Relaxed structures from a DFT study of an N dangling bond (backed by three Ga) near the interface of SiO2 on the polar faces of GaN

They can include metastable forms and reference structures, such as a clean host or a free molecule. Learned potentials proposed many of the starting structures, and made any amorphous part.

A reaction's end (Ga79H7N75O73Si33, net moment 1 μB), relaxed in HSE06:
267
Lattice="11.4786 0 0 -0.4415 11.4701 0 0.483 -0.349 25.1699" pbc="T T T"
N 8.455 7.215 0.514
N 2.3 8.86 0.451
N 4.581 11.124 0.618
N 9.382 4.2 0.709
N 3.224 5.744 0.72
N 0.119 6.492 0.726
N 5.408 8.025 0.7
N 6.241 4.892 0.755
N 10.705 9.574 0.837
N 1.882 0.464 0.86
N 10.312 1.197 0.915
N 1.002 3.478 0.858
N 7.724 10.351 0.869
N 4.093 2.729 0.973
N 7.192 1.935 1.118
Ga 4.066 9.358 1.229
Ga 8.008 5.443 1.269
Ga 1.881 7.073 1.272
Ga 10.251 7.745 1.26
Ga 7.197 8.549 1.337
Ga 1.023 10.094 1.328
Ga 6.748 0.098 1.374
Ga 3.71 0.892 1.362
Ga 9.003 2.455 1.446
Ga 2.754 4.009 1.438
Ga 11.122 4.755 1.372
Ga 4.993 6.218 1.377
Ga 0.562 1.711 1.506
Ga 5.841 3.22 1.548
Ga 9.453 10.899 1.507
N 10.245 7.783 3.249
N 4.084 9.326 3.228
N 3.67 0.899 3.341
N 11.141 4.734 3.327
N 8.052 5.505 3.26
N 4.98 6.267 3.318
N 1.894 7.055 3.254
N 7.184 8.541 3.288
N 1.016 10.076 3.289
N 6.744 0.122 3.353
N 0.578 1.686 3.426
N 8.955 2.45 3.404
N 2.757 3.988 3.372
N 9.414 10.854 3.428
N 5.851 3.209 3.462
Ga 0.116 6.532 3.908
Ga 8.502 7.268 3.942
Ga 5.407 8.059 3.928
Ga 2.343 8.823 3.936
Ga 1.905 0.383 3.97
Ga 10.286 1.176 4.033
Ga 7.183 1.908 4.003
Ga 4.068 2.688 4.012
Ga 0.992 3.483 4.001
Ga 9.369 4.255 3.97
Ga 6.309 5.013 3.989
Ga 3.21 5.779 3.951
Ga 10.737 9.546 3.952
Ga 7.63 10.321 3.975
Ga 4.536 11.087 3.965
N 1.889 0.384 5.923
N 7.168 1.92 5.942
N 0.991 3.467 5.931
N 9.365 4.251 5.919
N 6.299 5.01 5.933
N 3.223 5.767 5.896
N 0.122 6.527 5.88
N 8.5 7.281 5.903
N 5.419 8.055 5.899
N 2.345 8.832 5.896
N 10.742 9.559 5.904
N 7.63 10.326 5.929
N 4.539 11.094 5.928
N 10.282 1.167 5.977
N 4.068 2.697 5.959
Ga 8.932 2.456 6.535
Ga 11.143 4.736 6.531
Ga 1.901 7.042 6.505
Ga 10.265 7.794 6.538
Ga 9.409 10.821 6.546
Ga 6.751 0.133 6.565
Ga 3.645 0.896 6.558
Ga 0.59 1.676 6.568
Ga 5.853 3.22 6.553
Ga 2.744 4 6.558
Ga 8.048 5.514 6.595
Ga 4.977 6.276 6.574
Ga 7.183 8.55 6.57
Ga 4.107 9.315 6.575
Ga 1.01 10.084 6.575
N 1.924 7.045 8.432
N 6.76 0.138 8.522
N 3.638 0.9 8.508
N 0.603 1.668 8.523
N 8.916 2.454 8.463
N 5.84 3.229 8.5
N 2.713 4.011 8.497
N 11.136 4.715 8.474
N 4.984 6.272 8.536
N 10.258 7.798 8.491
N 7.193 8.556 8.534
N 4.123 9.314 8.549
N 1.012 10.091 8.55
N 9.43 10.809 8.495
N 8.028 5.51 8.556
Ga 10.264 1.173 9.009
Ga 0.154 6.52 8.997
Ga 7.16 1.948 9.126
Ga 4.046 2.728 9.058
Ga 9.367 4.22 9.125
Ga 2.328 8.795 9.139
Ga 4.543 11.132 9.121
Ga 1.903 0.394 9.225
Ga 0.971 3.46 9.183
Ga 6.259 4.984 9.237
Ga 3.21 5.773 9.175
Ga 8.507 7.284 9.197
Ga 5.457 8.025 9.203
Ga 10.744 9.543 9.205
Ga 7.669 10.34 9.163
N 10.23 1.184 10.885
N 3.983 2.759 10.942
N 0.218 6.521 10.861
N 7.12 1.956 11.073
N 9.352 4.206 11.062
N 3.222 5.766 11.098
N 2.369 8.801 11.086
N 7.737 10.369 11.11
N 4.53 11.15 11.104
N 0.892 3.43 11.204
N 6.212 4.955 11.249
N 8.504 7.272 11.173
N 5.48 8.052 11.222
N 10.788 9.486 11.244
N 1.926 0.406 11.28
Ga 4.124 9.34 11.463
Ga 11.099 4.844 11.595
Ga 6.796 0.161 11.692
Ga 3.743 1.048 11.727
Ga 0.43 1.573 11.691
Ga 8.918 2.415 11.654
Ga 5.715 3.119 11.717
Ga 10.344 7.596 11.661
Ga 9.535 10.908 11.667
Ga 2.711 3.998 11.783
Ga 8.015 5.45 11.764
Ga 1.889 7.001 11.776
Ga 7.266 8.622 11.88
Ga 1.092 10.034 11.918
Ga 4.909 6.268 11.954
O 10.623 6.047 13.045
O 10.958 0.332 13.169
O 4.872 2.055 13.2
H 2.721 3.929 13.312
H 1.667 6.94 13.289
O 6.645 -0.149 13.433
O 8.947 1.995 13.416
O 8.186 5.305 13.553
O 7.395 8.955 13.67
O 1.483 9.772 13.662
O 4.789 6.381 13.779
Si 9.827 0.932 14.237
Si 9.605 5.577 14.234
Si 7.071 10.372 14.391
O 8.499 11.129 14.729
Si 4.952 2.424 14.804
O 6.054 3.632 14.873
O 10.152 4.249 14.945
O 3.157 8.07 14.916
Si 2.385 9.488 14.95
O 3.547 10.63 14.978
Si 3.929 6.667 15.115
O 3.507 2.914 15.332
O 2.817 5.481 15.312
O 9.622 6.817 15.273
O 10.588 1.681 15.448
O 5.418 1.198 15.733
O 0.983 3.498 15.674
O 6.108 10.254 15.702
Si 10.897 3.204 15.918
Si 2.49 4.023 15.926
O 7.368 5.833 16.027
Si 4.74 11.081 15.981
Si 6.776 4.308 16.158
O 1.527 9.556 16.303
Si 8.519 6.929 16.435
O 4.787 6.768 16.529
O 7.908 3.294 16.689
O 8.189 8.504 16.662
O 10.499 9.85 16.857
O 5.628 4.432 17.298
O 10.354 3.349 17.453
O 2.611 4.121 17.511
Si 0.491 9.577 17.511
Si 9.022 9.632 17.489
O 4.25 10.809 17.496
O 8.109 10.95 17.678
Si 5.274 5.923 17.847
O 9.116 6.449 17.858
Si 8.826 3.194 18.026
O 0.533 8.157 18.309
O 0.902 10.785 18.527
O 6.606 6.413 18.68
O 8.587 1.802 18.785
Si 2.751 4.86 18.919
O 4.068 5.81 18.909
Si 4.892 -0.187 19.03
Si 8.02 0.307 18.981
O 9.381 9.188 19.01
O 8.361 4.345 19.079
Si 8.138 5.953 19.053
O 6.434 0.263 19.152
O 1.467 5.796 19.223
O 4.007 1.146 19.299
Si 0.995 7.294 19.604
O 2.919 3.644 19.948
O 4.038 10.036 20.008
Si 1.2 -0.146 20.054
O 1.647 1.395 20.266
Si 3.128 2.089 20.29
O 2.268 8.044 20.253
O 8.167 11.084 20.329
O 8.606 6.605 20.444
Si 9.438 10.097 20.355
O 10.707 11.083 20.489
O 11.23 7.134 20.653
Si 2.878 9.373 20.942
O 1.696 10.469 21.044
H 7.629 2.825 21.093
Si 9.764 7.358 21.291
O 9.468 8.942 21.469
H 7.683 2.307 21.625
O 3.934 2.185 21.684
O 5.375 0.064 22.344
O 3.247 8.942 22.471
Si 4.811 1.478 22.822
O 9.642 6.76 22.817
O 5.728 8.982 23.435
O 4.957 4.533 23.489
O 1.147 7.636 23.517
O 9.798 2.249 23.62
O 5.979 2.251 23.638
O 11.057 4.613 23.552
O 2.347 5.038 23.57
O 8.363 4.429 23.664
O 6.969 6.586 23.662
O 1.115 1.176 23.751
O 4.265 6.941 23.823
O 8.318 8.649 23.841
Si 2.304 8.695 23.788
Ga 5.605 10.726 23.797
O 9.902 10.658 23.845
O 7.786 -0.222 23.887
Ga 0.783 5.893 23.935
Si 8.522 7.063 23.943
O 1.637 10.185 23.889
O 3.688 1.003 23.956
Ga 6.608 3.99 23.976
Ga 10.846 0.898 24.109
Si 9.794 3.782 24.055
Si 3.793 5.399 24.091
Si 5.734 7.576 24.099
Si 2.301 0.262 24.272
Si 8.442 10.176 24.274
H 1.494 3.071 25.007
H 11.134 9.35 24.993
H 4.686 2.394 25.129

A reaction's end (Ga79H7N75O73Si33, net moment 1 μB), relaxed in HSE06:
267
Lattice="11.4786 0 0 -0.4415 11.4701 0 0.483 -0.349 25.1699" pbc="T T T"
N 2.302 8.863 0.447
N 8.456 7.218 0.515
N 4.59 11.127 0.618
N 9.38 4.197 0.712
N 3.217 5.748 0.73
N 0.115 6.495 0.73
N 5.408 8.023 0.699
N 6.244 4.893 0.751
N 10.707 9.577 0.835
N 1.887 0.474 0.857
N 10.308 1.202 0.917
N 7.193 1.937 0.909
N 1.006 3.481 0.86
N 7.716 10.364 0.857
N 4.106 2.733 0.975
Ga 4.07 9.361 1.227
Ga 8.009 5.446 1.269
Ga 1.876 7.077 1.275
Ga 10.25 7.749 1.262
Ga 7.195 8.558 1.332
Ga 1.026 10.102 1.323
Ga 6.754 0.126 1.396
Ga 3.715 0.896 1.363
Ga 8.972 2.445 1.445
Ga 2.76 4.008 1.444
Ga 11.12 4.753 1.372
Ga 4.995 6.213 1.378
Ga 0.559 1.716 1.506
Ga 5.875 3.199 1.53
Ga 9.451 10.902 1.5
N 10.245 7.786 3.25
N 4.086 9.327 3.226
N 3.673 0.9 3.34
N 11.142 4.734 3.327
N 8.054 5.506 3.259
N 4.981 6.266 3.318
N 1.893 7.058 3.256
N 7.185 8.545 3.284
N 1.017 10.08 3.285
N 6.747 0.13 3.353
N 0.578 1.688 3.425
N 8.947 2.448 3.396
N 5.863 3.201 3.443
N 2.761 3.988 3.376
N 9.413 10.855 3.422
Ga 0.115 6.533 3.908
Ga 8.501 7.27 3.939
Ga 5.409 8.059 3.926
Ga 2.343 8.826 3.934
Ga 10.737 9.55 3.949
Ga 1.906 0.386 3.968
Ga 10.283 1.18 4.027
Ga 7.185 1.91 4.013
Ga 4.079 2.69 4.005
Ga 0.994 3.484 4
Ga 9.369 4.251 3.966
Ga 6.311 5.007 3.982
Ga 3.211 5.781 3.951
Ga 7.631 10.324 3.974
Ga 4.539 11.088 3.964
N 1.89 0.386 5.921
N 7.169 1.921 5.947
N 0.992 3.468 5.931
N 9.366 4.251 5.916
N 6.3 5.008 5.928
N 3.224 5.769 5.896
N 0.122 6.528 5.879
N 8.501 7.282 5.902
N 5.421 8.055 5.897
N 2.346 8.833 5.895
N 10.743 9.561 5.901
N 7.631 10.327 5.928
N 4.541 11.094 5.927
N 10.282 1.168 5.972
N 4.073 2.699 5.955
Ga 8.935 2.457 6.536
Ga 11.143 4.737 6.53
Ga 1.901 7.043 6.504
Ga 10.266 7.795 6.536
Ga 9.41 10.823 6.544
Ga 6.752 0.133 6.567
Ga 3.647 0.897 6.555
Ga 0.591 1.677 6.565
Ga 5.854 3.222 6.555
Ga 2.746 4 6.555
Ga 8.049 5.514 6.591
Ga 4.979 6.276 6.571
Ga 7.183 8.551 6.569
Ga 4.108 9.315 6.573
Ga 1.011 10.085 6.573
N 1.924 7.046 8.431
N 6.761 0.138 8.522
N 3.639 0.901 8.505
N 0.604 1.668 8.521
N 8.918 2.454 8.463
N 5.841 3.229 8.501
N 2.715 4.011 8.495
N 11.137 4.716 8.473
N 4.985 6.272 8.533
N 10.259 7.798 8.49
N 7.194 8.556 8.533
N 4.124 9.315 8.548
N 1.012 10.092 8.548
N 9.431 10.81 8.493
N 8.028 5.51 8.554
Ga 10.265 1.173 9.008
Ga 0.155 6.52 8.997
Ga 7.161 1.948 9.125
Ga 4.046 2.729 9.058
Ga 9.368 4.221 9.124
Ga 2.329 8.795 9.137
Ga 4.543 11.133 9.12
Ga 1.904 0.395 9.223
Ga 0.972 3.46 9.181
Ga 6.26 4.985 9.237
Ga 3.211 5.773 9.173
Ga 8.508 7.284 9.195
Ga 5.458 8.025 9.202
Ga 10.745 9.543 9.203
Ga 7.67 10.341 9.162
N 10.23 1.184 10.884
N 3.984 2.759 10.941
N 0.218 6.521 10.862
N 7.121 1.957 11.073
N 9.352 4.207 11.062
N 3.223 5.766 11.097
N 2.369 8.801 11.085
N 7.738 10.369 11.109
N 4.531 11.151 11.102
N 0.893 3.43 11.202
N 6.213 4.956 11.25
N 8.505 7.271 11.173
N 5.481 8.052 11.221
N 10.789 9.486 11.243
N 1.926 0.406 11.279
Ga 4.124 9.341 11.461
Ga 11.099 4.843 11.597
Ga 6.796 0.161 11.69
Ga 3.744 1.048 11.725
Ga 0.431 1.574 11.69
Ga 8.919 2.415 11.653
Ga 5.715 3.119 11.716
Ga 10.344 7.596 11.66
Ga 9.536 10.909 11.667
Ga 2.712 3.998 11.781
Ga 8.016 5.45 11.765
Ga 1.889 7.001 11.775
Ga 7.267 8.622 11.878
Ga 1.093 10.034 11.917
Ga 4.909 6.268 11.954
O 10.624 6.041 13.049
O 10.958 0.333 13.169
O 4.875 2.057 13.201
H 2.719 3.93 13.311
H 1.669 6.94 13.288
O 6.646 -0.149 13.432
O 8.95 1.998 13.416
O 8.186 5.303 13.554
O 7.397 8.956 13.668
O 1.483 9.769 13.66
O 4.785 6.383 13.78
Si 9.827 0.934 14.237
Si 9.603 5.578 14.239
Si 7.072 10.373 14.389
O 8.499 11.131 14.728
Si 4.951 2.423 14.806
O 6.054 3.629 14.883
O 3.15 8.067 14.925
O 10.143 4.254 14.965
Si 2.381 9.487 14.95
O 3.547 10.625 14.976
Si 3.925 6.664 15.117
O 3.504 2.912 15.329
O 2.813 5.478 15.311
O 9.615 6.824 15.272
O 10.587 1.682 15.45
O 5.414 1.195 15.733
O 0.978 3.498 15.682
O 6.11 10.253 15.7
Si 10.892 3.202 15.929
Si 2.488 4.02 15.926
O 7.371 5.827 16.035
Si 4.74 11.077 15.979
Si 6.777 4.302 16.169
O 1.52 9.561 16.301
Si 8.517 6.933 16.438
O 4.784 6.763 16.53
O 7.903 3.285 16.706
O 8.184 8.508 16.667
O 10.492 9.855 16.861
O 5.628 4.43 17.308
O 10.349 3.334 17.466
O 2.62 4.117 17.509
Si 0.486 9.58 17.511
Si 9.016 9.637 17.496
O 4.255 10.8 17.494
O 8.107 10.96 17.688
Si 5.272 5.922 17.851
O 9.117 6.457 17.861
Si 8.822 3.191 18.044
O 0.527 8.157 18.306
O 0.9 10.785 18.529
O 6.604 6.416 18.683
O 8.571 1.81 18.824
Si 2.749 4.857 18.918
O 4.066 5.808 18.914
Si 4.886 -0.192 19.027
Si 8.013 0.307 18.997
O 9.375 9.191 19.015
O 8.366 4.353 19.087
Si 8.138 5.96 19.056
O 6.426 0.26 19.163
O 1.462 5.791 19.211
O 3.999 1.142 19.283
Si 0.992 7.29 19.597
O 2.91 3.64 19.947
O 4.03 10.033 20.007
Si 1.197 -0.15 20.058
O 2.269 8.034 20.242
O 1.653 1.387 20.278
Si 3.131 2.085 20.284
O 8.16 11.079 20.341
O 8.604 6.614 20.448
Si 9.436 10.098 20.362
O 10.701 11.09 20.488
O 11.231 7.129 20.65
Si 2.872 9.363 20.939
O 1.685 10.451 21.045
H 6.522 4.074 21.229
Si 9.767 7.359 21.293
O 9.478 8.943 21.474
O 3.961 2.185 21.663
O 5.346 0.043 22.356
O 3.242 8.922 22.465
Si 4.827 1.482 22.812
O 9.647 6.758 22.818
O 5.724 8.964 23.427
O 4.917 4.483 23.525
O 1.13 7.654 23.527
O 6.036 2.248 23.578
O 9.789 2.244 23.627
O 11.059 4.608 23.556
O 2.331 5.052 23.575
O 1.117 1.184 23.749
O 8.369 4.428 23.656
O 6.971 6.571 23.664
O 7.787 -0.245 23.825
O 4.275 6.92 23.819
O 8.316 8.64 23.84
Si 2.3 8.703 23.787
Ga 5.601 10.705 23.795
O 9.905 10.657 23.846
Ga 0.769 5.906 23.94
Si 8.525 7.055 23.944
O 1.666 10.206 23.88
O 3.692 1.051 23.956
Ga 6.605 4.013 23.96
Ga 10.851 0.898 24.112
Si 9.796 3.78 24.06
Si 3.776 5.393 24.106
Si 5.736 7.564 24.101
Si 2.315 0.284 24.269
Si 8.442 10.171 24.26
H 1.499 3.078 25.009
H 11.134 9.349 24.99
H 7.647 1.553 25.055
H 4.666 2.403 25.131
